Relaxed crystal structures

ZrO2 (Pca21), relaxed in PBE0:
{"group": "Pca2_1", "cell": {"a": 5.268, "b": 5.059, "c": 5.084}, "sites": [["Zr", "4a", 0.0309, 0.2339, 0], ["O", "4a", 0.1356, 0.4337, 0.3552], ["O", "4a", 0.2287, 0.965, 0.7504]]}

ZrSnO4 (Cmmm), relaxed in PBE0:
{"group": "Cmmm", "cell": {"a": 6.783, "b": 6.85, "c": 3.208}, "sites": [["Zr", "2a", 0, 0, 0], ["Sn", "2c", 0.5, 0, 0.5], ["O", "4h", 0.1961, 0, 0.5], ["O", "4i", 0, 0.3078, 0]]}

ZrSnO4 (P2/c), relaxed in PBE0:
{"group": "P2/c", "cell": {"a": 4.854, "b": 5.73, "c": 5.237, "beta": 91.53}, "sites": [["Zr", "2f", 0.5, 0.6768, 0.25], ["Sn", "2e", 0, 0.1672, 0.25], ["O", "4g", 0.2251, 0.8931, 0.4279], ["O", "4g", 0.2729, 0.3913, 0.4161]]}

PbZrO4 (I41/a), relaxed in PBE0:
{"group": "I4_1/a", "origin": 2, "cell": {"a": 5.184, "c": 10.724}, "sites": [["Pb", "4a", 0, 0.25, 0.125], ["Zr", "4b", 0, 0.25, 0.625], ["O", "16f", 0.2131, 0.0272, 0.7826]]}

PbZrO4 (P2/c), relaxed in PBE0:
{"group": "P2/c", "cell": {"a": 4.964, "b": 5.873, "c": 5.341, "beta": 90.1}, "sites": [["Zr", "2f", 0.5, 0.6733, 0.25], ["Pb", "2e", 0, 0.1768, 0.25], ["O", "4g", 0.2313, 0.8895, 0.4186], ["O", "4g", 0.2798, 0.3975, 0.4265]]}
